Relaxed structures: F-43m SiC(111)B on Fm-3m Be2C(111)

4 cells of SiC(111)B on 4 of Be2C(111), with [01-1] along [10-1]; the film is strained by −0.6% and −0.6% in the plane and +0.2% along its normal. The learned potential PET-MAD placed the film on the substrate, for up to three pairs of terminations. DFT then relaxed up to 6 Å on each side of the interface, with the rest of the substrate held and the rest of the film rigid, and the same atoms of each slab alone.

The interface (64 Be, 68 C and 36 Si atoms), relaxed in r2SCAN+rVV10:
168
Lattice="6.1166 0 0 -3.0583 5.2971 0 0 0 56" pbc="T T F"
Be 1.53 0.885 7.481
Be 4.588 0.885 7.481
Be 0 3.534 7.481
Be 3.059 3.534 7.481
C 0.001 1.767 7.954
C 3.06 1.767 7.954
C -1.528 4.415 7.954
C 1.531 4.415 7.954
Be 0.001 0.002 8.575
Be 3.059 0.002 8.575
Be -1.528 2.65 8.575
Be 1.53 2.65 8.575
Be 0.001 1.767 9.83
Be 3.059 1.767 9.83
Be -1.528 4.415 9.83
Be 1.53 4.415 9.83
C 0 0.001 10.466
C 3.058 0.001 10.466
C -1.529 2.649 10.466
C 1.529 2.649 10.466
Be 1.53 0.883 11.075
Be 4.588 0.883 11.075
Be 0 3.532 11.075
Be 3.059 3.532 11.075
Be 0 0 12.317
Be 3.058 0 12.317
Be -1.529 2.649 12.317
Be 1.529 2.649 12.317
C 1.529 0.883 12.942
C 4.587 0.883 12.942
C 0 3.531 12.942
C 3.058 3.531 12.942
Be 0 1.766 13.566
Be 3.058 1.766 13.566
Be -1.529 4.414 13.566
Be 1.529 4.414 13.566
Be 1.529 0.883 14.814
Be 4.587 0.883 14.814
Be 0 3.531 14.814
Be 3.058 3.531 14.814
C 0 1.766 15.439
C 3.058 1.766 15.439
C -1.529 4.414 15.439
C 1.529 4.414 15.439
Be 0 0 16.063
Be 3.058 0 16.063
Be -1.529 2.649 16.063
Be 1.529 2.649 16.063
Be 0 1.766 17.312
Be 3.058 1.766 17.312
Be -1.529 4.414 17.312
Be 1.529 4.414 17.312
C 0 0 17.936
C 3.058 0 17.936
C -1.529 2.649 17.936
C 1.529 2.649 17.936
Be 1.529 0.883 18.56
Be 4.587 0.883 18.56
Be 0 3.531 18.56
Be 3.058 3.531 18.56
Be 0 0 19.809
Be 3.058 0 19.809
Be -1.529 2.649 19.809
Be 1.529 2.649 19.809
C 1.529 0.883 20.433
C 4.587 0.883 20.433
C 0 3.531 20.433
C 3.058 3.531 20.433
Be 0 1.766 21.057
Be 3.058 1.766 21.057
Be -1.529 4.414 21.057
Be 1.529 4.414 21.057
Be 1.528 0.883 22.31
Be 4.586 0.885 22.304
Be -0.003 3.531 22.304
Be 3.059 3.531 22.304
C -0.006 1.769 22.929
C 3.063 1.769 22.929
C -1.53 4.408 22.929
C 1.529 4.414 22.892
Be 0.006 0.002 23.547
Be 3.054 0.002 23.547
Be 1.53 2.641 23.547
Be -1.528 2.648 23.556
Be 1.529 4.414 24.698
Be 0.061 1.73 24.858
Be 2.997 1.73 24.858
Be -1.53 4.485 24.858
C 1.529 2.662 25.392
C 0.012 5.29 25.393
C 3.046 5.29 25.392
C -1.529 2.648 25.453
Be 4.588 0.655 26.061
Be 0.197 3.644 26.06
Be 2.862 3.644 26.061
Be 1.53 0.882 26.265
Si -1.529 2.648 27.2
C 4.587 0.973 28.115
C -0.079 3.485 28.115
C 3.136 3.485 28.115
C 1.528 0.882 28.159
Si 1.528 4.414 28.619
Si 0.074 1.722 28.853
Si 2.984 1.722 28.853
Si -1.53 4.499 28.853
C 1.528 4.414 30.575
C -0.001 1.765 30.705
C 3.056 1.765 30.705
C -1.53 4.415 30.704
Si 4.585 2.649 31.321
Si 1.528 2.66 31.307
Si 0.008 5.291 31.306
Si 3.047 5.291 31.307
C 3.056 0 33.189
C 6.114 0 33.189
C 1.527 2.649 33.189
C 4.585 2.649 33.189
Si 1.527 0.883 33.822
Si 4.585 0.883 33.822
Si -0.002 3.532 33.822
Si 3.056 3.532 33.822
C 1.527 0.883 35.706
C 4.585 0.883 35.706
C -0.002 3.532 35.706
C 3.056 3.532 35.706
Si -0.002 1.766 36.339
Si 3.056 1.766 36.339
Si -1.532 4.415 36.339
Si 1.527 4.415 36.339
C -0.002 1.766 38.223
C 3.056 1.766 38.223
C -1.532 4.415 38.223
C 1.527 4.415 38.223
Si 3.056 0 38.856
Si 6.114 0 38.856
Si 1.527 2.649 38.856
Si 4.585 2.649 38.856
C 3.056 0 40.74
C 6.114 0 40.74
C 1.527 2.649 40.74
C 4.585 2.649 40.74
Si 1.527 0.883 41.373
Si 4.585 0.883 41.373
Si -0.002 3.532 41.373
Si 3.056 3.532 41.373
C 1.527 0.883 43.257
C 4.585 0.883 43.257
C -0.002 3.532 43.257
C 3.056 3.532 43.257
Si -0.002 1.766 43.89
Si 3.056 1.766 43.89
Si -1.532 4.415 43.89
Si 1.527 4.415 43.89
C -0.002 1.77 45.786
C 3.057 1.767 45.77
C -1.528 4.413 45.785
C 1.525 4.413 45.785
Si 6.115 0.001 46.341
Si -1.523 2.654 46.428
Si 1.52 2.653 46.427
Si -0.001 5.29 46.426
C 3.06 0.019 48.306
C 1.548 2.637 48.307
C 4.574 2.639 48.31
C -3.057 5.295 48.348
Si 1.567 0.904 48.598
Si 4.551 0.905 48.597
Si 3.06 3.486 48.598

The strained slab of F-43m SiC(111)B alone (36 C and 36 Si atoms), relaxed in r2SCAN+rVV10:
72
Lattice="6.1166 0 0 -3.0583 5.2971 0 0 0 34.56" pbc="T T F"
Si 4.585 2.648 6.641
C 4.585 0.982 7.512
C -0.089 3.481 7.513
C 3.142 3.481 7.512
C 1.526 0.882 7.588
Si 1.526 4.414 7.896
Si 0.093 1.71 8.219
Si 2.96 1.71 8.219
Si -1.532 4.524 8.219
C 1.527 4.414 9.919
C -0.011 1.77 10.083
C 3.064 1.77 10.083
C -1.532 4.404 10.083
Si 4.585 2.648 10.69
Si 1.526 2.663 10.662
Si 0.01 5.289 10.662
Si 3.043 5.289 10.662
C 1.526 2.648 12.556
C 4.585 2.648 12.556
C -0.003 5.297 12.556
C 3.056 5.297 12.556
Si 1.526 0.882 13.19
Si 4.585 0.882 13.19
Si -0.003 3.531 13.19
Si 3.056 3.531 13.19
C 1.526 0.882 15.073
C 4.585 0.882 15.073
C -0.003 3.531 15.073
C 3.056 3.531 15.073
Si -0.003 1.765 15.707
Si 3.056 1.765 15.707
Si -1.532 4.414 15.707
Si 1.526 4.414 15.707
C -0.003 1.765 17.59
C 3.056 1.765 17.59
C -1.532 4.414 17.59
C 1.526 4.414 17.59
Si 1.526 2.648 18.223
Si 4.585 2.648 18.223
Si -0.003 5.297 18.223
Si 3.056 5.297 18.223
C 1.526 2.648 20.107
C 4.585 2.648 20.107
C -0.003 5.297 20.107
C 3.056 5.297 20.107
Si 1.526 0.882 20.74
Si 4.585 0.882 20.74
Si -0.003 3.531 20.74
Si 3.056 3.531 20.74
C 1.526 0.882 22.624
C 4.585 0.882 22.624
C -0.003 3.531 22.624
C 3.056 3.531 22.624
Si -0.003 1.765 23.257
Si 3.056 1.765 23.257
Si -1.532 4.414 23.257
Si 1.526 4.414 23.257
C 3.056 1.766 25.137
C -0.002 1.769 25.153
C -1.528 4.412 25.153
C 1.524 4.412 25.153
Si 6.115 0 25.709
Si -1.523 2.654 25.795
Si 1.52 2.652 25.794
Si -0.001 5.289 25.793
C 3.059 0.019 27.674
C 1.547 2.636 27.674
C 4.574 2.639 27.677
C 3.059 5.294 27.716
Si 1.567 0.903 27.965
Si 4.551 0.904 27.965
Si 3.06 3.485 27.966

The interface (64 Be, 68 C and 36 Si atoms), relaxed in r2SCAN+rVV10:
168
Lattice="6.1166 0 0 -3.0583 5.2971 0 0 0 56" pbc="T T F"
Be 1.53 0.885 6.967
Be 4.588 0.885 6.967
Be 0 3.534 6.967
Be 3.059 3.534 6.967
C 0.001 1.767 7.44
C 3.06 1.767 7.44
C -1.528 4.415 7.44
C 1.531 4.415 7.44
Be 0.001 0.002 8.062
Be 3.059 0.002 8.062
Be -1.528 2.65 8.062
Be 1.53 2.65 8.062
Be 0.001 1.767 9.316
Be 3.059 1.767 9.316
Be -1.528 4.415 9.316
Be 1.53 4.415 9.316
C 0 0.001 9.953
C 3.058 0.001 9.953
C -1.529 2.649 9.953
C 1.529 2.649 9.953
Be 1.53 0.883 10.562
Be 4.588 0.883 10.562
Be 0 3.532 10.562
Be 3.059 3.532 10.562
Be 0 0 11.804
Be 3.058 0 11.804
Be -1.529 2.649 11.804
Be 1.529 2.649 11.804
C 1.529 0.883 12.428
C 4.587 0.883 12.428
C 0 3.531 12.428
C 3.058 3.531 12.428
Be 0 1.766 13.052
Be 3.058 1.766 13.052
Be -1.529 4.414 13.052
Be 1.529 4.414 13.052
Be 1.529 0.883 14.301
Be 4.587 0.883 14.301
Be 0 3.531 14.301
Be 3.058 3.531 14.301
C 0 1.766 14.925
C 3.058 1.766 14.925
C -1.529 4.414 14.925
C 1.529 4.414 14.925
Be 0 0 15.55
Be 3.058 0 15.55
Be -1.529 2.649 15.55
Be 1.529 2.649 15.55
Be 0 1.766 16.798
Be 3.058 1.766 16.798
Be -1.529 4.414 16.798
Be 1.529 4.414 16.798
C 0 0 17.422
C 3.058 0 17.422
C -1.529 2.649 17.422
C 1.529 2.649 17.422
Be 1.529 0.883 18.047
Be 4.587 0.883 18.047
Be 0 3.531 18.047
Be 3.058 3.531 18.047
Be 0 0 19.295
Be 3.058 0 19.295
Be -1.529 2.649 19.295
Be 1.529 2.649 19.295
C 1.529 0.883 19.919
C 4.587 0.883 19.919
C 0 3.531 19.919
C 3.058 3.531 19.919
Be 0 1.766 20.544
Be 3.058 1.766 20.544
Be -1.529 4.414 20.544
Be 1.529 4.414 20.544
Be 1.528 0.88 21.814
Be 4.587 0.883 21.812
Be -0.003 3.533 21.814
Be 3.06 3.533 21.814
C -0.003 1.768 22.392
C 3.054 1.768 22.391
C -1.533 4.416 22.403
C 1.526 4.415 22.392
Be 3.056 0.002 23.074
Be 6.113 0.002 23.074
Be 1.526 2.65 23.055
Be 4.585 2.649 23.074
Be 0.023 1.78 24.371
Be 3.03 1.781 24.369
Be -1.53 4.414 24.415
Be 1.528 4.387 24.371
C 3.065 0.012 24.889
C 6.095 0.012 24.89
C 4.58 2.636 24.889
C 1.522 2.652 24.867
Be 4.582 0.885 25.48
Be 1.527 0.899 25.717
Be 0.013 3.523 25.716
Be 3.042 3.524 25.716
C 1.527 0.906 27.514
C 0.017 3.521 27.513
C 3.037 3.521 27.513
Si 1.527 2.649 28.108
Si -1.531 2.736 28.126
Si -2.986 5.254 28.127
Si -0.077 5.254 28.126
C 3.067 0.007 30.014
C 6.104 0.007 30.015
C 1.527 2.649 30.026
C 4.586 2.636 30.014
Si 0.006 1.771 30.642
Si 3.049 1.771 30.642
Si -1.531 4.415 30.628
Si 1.527 4.406 30.641
C -0.003 1.766 32.534
C 3.057 1.766 32.534
C -1.531 4.415 32.524
C 1.527 4.416 32.534
Si 1.527 0.883 33.155
Si 4.585 0.883 33.155
Si -0.002 3.532 33.155
Si 3.056 3.532 33.155
C 1.527 0.883 35.039
C 4.585 0.883 35.039
C -0.002 3.532 35.039
C 3.056 3.532 35.039
Si 3.056 0.001 35.672
Si 6.115 0.001 35.672
Si 1.527 2.649 35.672
Si 4.586 2.649 35.672
C 3.056 0.001 37.556
C 6.115 0.001 37.556
C 1.527 2.649 37.556
C 4.585 2.649 37.556
Si -0.002 1.766 38.189
Si 3.056 1.766 38.189
Si -1.531 4.415 38.189
Si 1.527 4.415 38.189
C -0.002 1.766 40.073
C 3.056 1.766 40.073
C -1.531 4.415 40.073
C 1.527 4.415 40.073
Si 1.527 0.883 40.706
Si 4.585 0.883 40.706
Si -0.002 3.532 40.706
Si 3.056 3.532 40.706
C 1.527 0.883 42.59
C 4.585 0.883 42.59
C -0.002 3.532 42.59
C 3.056 3.532 42.59
Si 3.056 0.001 43.223
Si 6.115 0.001 43.223
Si 1.527 2.649 43.223
Si 4.586 2.649 43.223
C -1.514 2.658 45.109
C 1.511 2.659 45.109
C -0.003 5.278 45.108
C 6.115 0.001 45.154
Si 3.056 1.765 45.607
Si -0.001 1.773 45.766
Si -1.526 4.411 45.767
Si 1.521 4.412 45.765
C 3.057 1.768 47.383
C -0.002 1.782 47.736
C -1.517 4.406 47.739
C 1.513 4.407 47.736
Si 1.584 0.918 48.198
Si 4.528 0.917 48.195
Si 3.056 3.468 48.199
Si -0.001 3.532 48.453
C 3.056 1.767 49.092

The strained slab of F-43m SiC(111)B alone (36 C and 36 Si atoms), relaxed in r2SCAN+rVV10:
72
Lattice="6.1166 0 0 -3.0583 5.2971 0 0 0 34.56" pbc="T T F"
C 1.528 0.932 6.507
C 0.04 3.51 6.51
C 3.016 3.509 6.507
Si -1.531 2.886 7.044
Si -2.854 5.18 7.044
Si -0.206 5.181 7.045
Si 1.528 2.65 7.072
C 3.08 0.014 8.938
C 6.094 0.014 8.938
C 4.587 2.624 8.938
C 1.529 2.65 8.99
Si -1.53 4.415 9.549
Si 0.009 1.773 9.572
Si 3.048 1.773 9.572
Si 1.529 4.404 9.572
C -1.53 4.415 11.449
C -0.005 1.765 11.466
C 3.062 1.765 11.466
C 1.529 4.42 11.466
Si 1.529 0.884 12.085
Si 4.587 0.884 12.085
Si 0 3.533 12.085
Si 3.058 3.533 12.085
C 1.529 0.884 13.969
C 4.587 0.884 13.969
C 0 3.533 13.969
C 3.058 3.533 13.969
Si 0 0.001 14.602
Si 3.058 0.001 14.602
Si -1.53 2.65 14.602
Si 1.529 2.65 14.602
C 0 0.001 16.486
C 3.058 0.001 16.486
C -1.53 2.65 16.486
C 1.529 2.65 16.486
Si 0 1.767 17.119
Si 3.058 1.767 17.119
Si -1.53 4.415 17.119
Si 1.529 4.415 17.119
C 0 1.767 19.003
C 3.058 1.767 19.003
C -1.53 4.415 19.003
C 1.529 4.415 19.003
Si 1.529 0.884 19.636
Si 4.587 0.884 19.636
Si 0 3.533 19.636
Si 3.058 3.533 19.636
C 1.529 0.884 21.52
C 4.587 0.884 21.52
C 0 3.533 21.52
C 3.058 3.533 21.52
Si 0 0.001 22.153
Si 3.058 0.001 22.153
Si -1.53 2.65 22.153
Si 1.529 2.65 22.153
C -1.513 2.659 24.04
C 1.513 2.66 24.039
C -0.001 5.279 24.038
C 0 0.002 24.085
Si 3.058 1.766 24.537
Si 0.001 1.774 24.697
Si -1.524 4.412 24.697
Si 1.523 4.413 24.695
C 3.058 1.769 26.313
C 0 1.783 26.666
C -1.515 4.407 26.67
C 1.515 4.408 26.666
Si 1.585 0.919 27.128
Si 4.53 0.918 27.125
Si 3.057 3.469 27.129
Si 0 3.532 27.383
C 3.058 1.768 28.022
